Relaxed structures: I41/amd Mg2NF(101) on R3m MoS2(0001)

3 cells of Mg2NF(101) on 8 of MoS2(0001), with [13-1] along [41-50]; the film is strained by +1.9% and +1.8% in the plane and −1.0% along its normal. The learned potential PET-MAD placed the film on the substrate, for up to three pairs of terminations. DFT then relaxed up to 6 Å on each side of the interface, with the rest of the substrate held and the rest of the film rigid, and the same atoms of each slab alone.

The interface (30 F, 60 Mg, 32 Mo, 30 N and 64 S atoms), relaxed in r2SCAN+rVV10:
216
Lattice="-1.5888 8.2555 0 -7.9439 -2.7519 0 0 0 56" pbc="T T F"
S -6.357 -1.825 7.018
S -7.946 0.926 7.018
S -4.768 0.926 7.018
S -1.591 0.926 7.018
S -6.357 3.678 7.018
S -3.18 3.678 7.018
S -4.768 6.43 7.018
S -1.591 6.43 7.018
Mo -6.358 0.009 8.572
Mo -3.18 0.008 8.572
Mo -0.003 0.008 8.572
Mo -7.946 2.76 8.572
Mo -4.769 2.76 8.572
Mo -1.591 2.76 8.572
Mo -6.358 5.512 8.572
Mo -3.18 5.512 8.572
S -6.357 -1.824 10.126
S -7.946 0.927 10.126
S -4.768 0.927 10.126
S -1.591 0.927 10.126
S -6.357 3.679 10.126
S -3.18 3.679 10.126
S -4.768 6.431 10.126
S -1.591 6.431 10.126
S -6.355 0 13.161
S -3.178 0 13.161
S 0 0 13.161
S -7.944 2.752 13.161
S -4.766 2.752 13.161
S -1.589 2.752 13.161
S -6.355 5.504 13.161
S -3.178 5.504 13.161
Mo -7.944 -0.917 14.715
Mo -4.766 -0.917 14.715
Mo -6.355 1.835 14.715
Mo -3.178 1.835 14.715
Mo -7.944 4.586 14.715
Mo -4.766 4.586 14.715
Mo -1.589 4.586 14.715
Mo -3.178 7.338 14.715
S -6.355 0 16.271
S -3.178 0 16.271
S 0 0 16.271
S -7.944 2.752 16.271
S -4.766 2.752 16.271
S -1.589 2.752 16.271
S -6.355 5.504 16.271
S -3.178 5.504 16.271
S -7.944 -0.917 19.364
S -4.766 -0.917 19.364
S -6.355 1.835 19.364
S -3.178 1.835 19.364
S -7.944 4.586 19.364
S -4.766 4.586 19.364
S -1.589 4.586 19.364
S -3.178 7.338 19.364
Mo -6.355 -1.835 20.918
Mo -7.944 0.917 20.918
Mo -4.766 0.917 20.918
Mo -1.589 0.917 20.918
Mo -6.355 3.669 20.918
Mo -3.178 3.669 20.918
Mo -4.766 6.421 20.918
Mo -1.589 6.421 20.918
S -7.944 -0.917 22.473
S -4.766 -0.917 22.473
S -6.355 1.835 22.473
S -3.178 1.835 22.473
S -7.944 4.586 22.473
S -4.766 4.586 22.473
S -1.589 4.586 22.473
S -3.178 7.338 22.473
S -6.351 -1.852 25.531
S -7.931 0.907 25.484
S -4.772 0.896 25.5
S -1.589 0.887 25.485
S -6.359 3.672 25.508
S -3.186 3.658 25.467
S -4.785 6.401 25.509
S -1.588 6.414 25.496
Mo -7.949 2.736 27.046
Mo -4.761 2.738 27.035
Mo -1.595 2.74 27.011
Mo -3.175 5.482 27.033
Mo -6.361 -0.007 27.064
Mo -3.179 -0.012 27.051
Mo -6.355 5.487 27.09
Mo -1.599 8.24 27.062
S -6.38 -1.837 28.645
S -7.981 0.901 28.585
S -4.76 0.913 28.613
S -1.603 0.935 28.587
S -6.353 3.625 28.609
S -3.157 3.642 28.58
S -4.74 6.413 28.61
S -1.592 6.393 28.609
F -0.765 -0.244 31.117
F -6.577 0.683 31.119
F -4.528 4.385 31.099
Mg -7.792 -1.07 31.203
Mg -5.704 2.615 31.203
Mg -3.587 6.288 31.204
N -3.601 -1.035 32.005
N -1.472 2.62 31.98
N -7.314 3.537 32.002
Mg -2.773 0.928 32.072
Mg -8.602 1.84 32.071
Mg -6.481 5.511 32.078
Mg -5.32 -0.045 32.619
Mg -3.204 3.62 32.6
Mg -9.033 4.532 32.617
N -6.671 -1.718 32.827
N -4.552 1.965 32.817
N -2.446 5.615 32.816
Mg -0.464 2.037 33.736
Mg -6.293 2.958 33.74
Mg -4.176 6.626 33.741
F -1.808 0.372 33.857
F -7.636 1.282 33.856
F -5.525 4.959 33.86
F -4.964 -0.25 34.793
F -2.832 3.405 34.788
F -8.675 4.326 34.793
Mg -6.267 -1.95 34.895
Mg -4.146 1.724 34.892
Mg -2.032 5.383 34.892
N -8.001 -0.949 35.752
N -5.882 2.721 35.752
N -3.765 6.388 35.752
Mg -1.411 0.14 35.886
Mg -7.237 1.055 35.886
Mg -5.121 4.727 35.888
Mg -3.904 -0.868 36.535
Mg -1.786 2.802 36.535
Mg -7.611 3.719 36.535
N -3.146 1.14 36.671
N -1.028 4.809 36.671
N -6.853 5.727 36.671
Mg -6.99 -1.533 37.491
Mg -4.872 2.136 37.491
Mg -2.753 5.805 37.491
F -6.218 0.467 37.619
F -4.099 4.136 37.619
F -1.981 7.805 37.619
F -3.531 -1.084 38.594
F -1.413 2.585 38.594
F -7.238 3.503 38.594
Mg -2.758 0.916 38.721
Mg -8.584 1.834 38.721
Mg -6.465 5.503 38.721
N -6.602 -1.757 39.541
N -4.484 1.912 39.541
N -2.365 5.581 39.541
Mg -5.844 0.251 39.677
Mg -3.726 3.92 39.677
Mg -1.607 7.59 39.677
Mg -8.322 -0.763 40.335
Mg -6.204 2.906 40.335
Mg -4.086 6.575 40.335
N -1.739 0.328 40.47
N -7.564 1.245 40.47
N -5.446 4.914 40.47
Mg -3.464 1.324 41.29
Mg -1.346 4.993 41.29
Mg -7.172 5.91 41.29
F -4.81 -0.346 41.418
F -2.692 3.323 41.418
F -8.517 4.241 41.418
F -7.95 -0.979 42.393
F -5.831 2.69 42.393
F -3.713 6.359 42.393
Mg -1.351 0.104 42.52
Mg -7.176 1.021 42.52
Mg -5.058 4.69 42.52
N -3.076 1.1 43.34
N -0.958 4.769 43.34
N -6.783 5.686 43.34
Mg -4.437 -0.561 43.476
Mg -2.318 3.108 43.476
Mg -8.144 4.025 43.476
Mg -6.925 -1.57 44.115
Mg -4.807 2.099 44.115
Mg -2.689 5.768 44.115
N -6.164 0.436 44.249
N -4.046 4.106 44.249
N -1.928 7.775 44.249
Mg -2.068 0.516 45.113
Mg -7.894 1.433 45.113
Mg -5.775 5.102 45.113
F -3.383 -1.168 45.223
F -1.265 2.501 45.223
F -7.09 3.419 45.223
F -6.527 -1.802 46.139
F -4.409 1.867 46.139
F -2.29 5.536 46.139
Mg -5.75 0.197 46.259
Mg -3.632 3.867 46.259
Mg -1.513 7.536 46.259
N -1.659 0.28 47.197
N -7.484 1.197 47.197
N -5.366 4.866 47.197
Mg -0.907 2.292 47.412
Mg -6.733 3.209 47.412
Mg -4.614 6.878 47.412
Mg -3.443 1.311 47.922
Mg -1.325 4.98 47.922
Mg -7.151 5.898 47.922
N -4.746 -0.384 48.004
N -2.628 3.285 48.004
N -8.453 4.202 48.004
Mg -6.338 0.534 48.782
Mg -4.22 4.203 48.782
Mg -2.101 7.872 48.782
F -7.58 -1.194 49.032
F -5.462 2.475 49.032
F -3.343 6.144 49.032

The strained slab of I41/amd Mg2NF(101) alone (30 F, 60 Mg and 30 N atoms), relaxed in r2SCAN+rVV10:
120
Lattice="-1.5888 8.2555 0 -7.9439 -2.7519 0 0 0 32" pbc="T T F"
F -6.523 0.645 6.941
F -4.405 4.313 6.941
F -2.289 7.984 6.942
Mg -7.793 -1.068 7.22
Mg -5.674 2.601 7.22
Mg -3.557 6.269 7.22
N -3.57 -1.061 7.984
N -1.451 2.608 7.984
N -7.277 3.526 7.984
Mg -2.76 0.917 8.084
Mg -8.587 1.836 8.085
Mg -6.468 5.505 8.085
Mg -5.292 -0.066 8.584
Mg -3.174 3.603 8.584
Mg -9 4.52 8.585
N -6.655 -1.725 8.806
N -4.536 1.944 8.806
N -2.418 5.612 8.806
Mg -0.452 2.032 9.738
Mg -6.278 2.949 9.738
Mg -4.16 6.618 9.738
F -1.784 0.355 9.847
F -7.609 1.272 9.847
F -5.492 4.942 9.848
F -4.932 -0.274 10.771
F -2.814 3.396 10.772
F -8.64 4.313 10.772
Mg -6.25 -1.958 10.888
Mg -4.132 1.711 10.888
Mg -2.014 5.38 10.888
N -7.978 -0.961 11.744
N -5.86 2.708 11.744
N -3.742 6.377 11.744
Mg -1.392 0.129 11.885
Mg -7.218 1.046 11.885
Mg -5.1 4.715 11.885
Mg -3.881 -0.879 12.527
Mg -1.763 2.79 12.527
Mg -7.589 3.707 12.527
N -3.123 1.128 12.662
N -1.005 4.798 12.662
N -6.831 5.715 12.662
Mg -6.967 -1.545 13.482
Mg -4.849 2.124 13.482
Mg -2.731 5.794 13.482
F -6.195 0.455 13.61
F -4.077 4.124 13.61
F -1.958 7.793 13.61
F -3.509 -1.096 14.585
F -1.39 2.573 14.585
F -7.216 3.491 14.585
Mg -2.735 0.904 14.712
Mg -8.561 1.822 14.712
Mg -6.442 5.491 14.712
N -6.579 -1.769 15.532
N -4.461 1.9 15.532
N -2.343 5.569 15.532
Mg -5.821 0.24 15.668
Mg -3.703 3.909 15.668
Mg -1.585 7.578 15.668
Mg -8.3 -0.775 16.326
Mg -6.181 2.894 16.326
Mg -4.063 6.564 16.326
N -1.716 0.316 16.461
N -7.542 1.233 16.461
N -5.423 4.902 16.461
Mg -3.442 1.312 17.282
Mg -1.323 4.981 17.282
Mg -7.149 5.898 17.282
F -4.788 -0.358 17.409
F -2.669 3.312 17.409
F -8.495 4.229 17.409
F -7.927 -0.991 18.384
F -5.808 2.678 18.384
F -3.69 6.347 18.384
Mg -1.328 0.092 18.511
Mg -7.154 1.009 18.511
Mg -5.035 4.678 18.511
N -3.054 1.088 19.331
N -0.935 4.757 19.331
N -6.761 5.674 19.331
Mg -4.414 -0.573 19.467
Mg -2.296 3.096 19.467
Mg -8.121 4.013 19.467
Mg -6.903 -1.582 20.107
Mg -4.784 2.087 20.107
Mg -2.666 5.756 20.107
N -6.142 0.424 20.24
N -4.023 4.094 20.24
N -1.905 7.763 20.24
Mg -2.045 0.504 21.105
Mg -7.871 1.421 21.105
Mg -5.752 5.09 21.105
F -1.242 2.489 21.214
F -7.067 3.407 21.214
F -4.949 7.076 21.214
F -6.504 -1.814 22.13
F -4.386 1.855 22.13
F -2.268 5.525 22.13
Mg -5.727 0.186 22.25
Mg -3.609 3.855 22.25
Mg -1.491 7.524 22.25
N -1.636 0.268 23.188
N -7.462 1.185 23.188
N -5.343 4.854 23.188
Mg -0.884 2.28 23.403
Mg -6.71 3.197 23.403
Mg -4.592 6.867 23.403
Mg -3.421 1.299 23.913
Mg -1.302 4.968 23.913
Mg -7.128 5.886 23.913
N -4.723 -0.396 23.995
N -2.605 3.273 23.995
N -8.431 4.191 23.995
Mg -6.316 0.522 24.773
Mg -4.197 4.191 24.773
Mg -2.079 7.86 24.773
F -7.557 -1.206 25.023
F -5.439 2.463 25.023
F -3.321 6.132 25.023
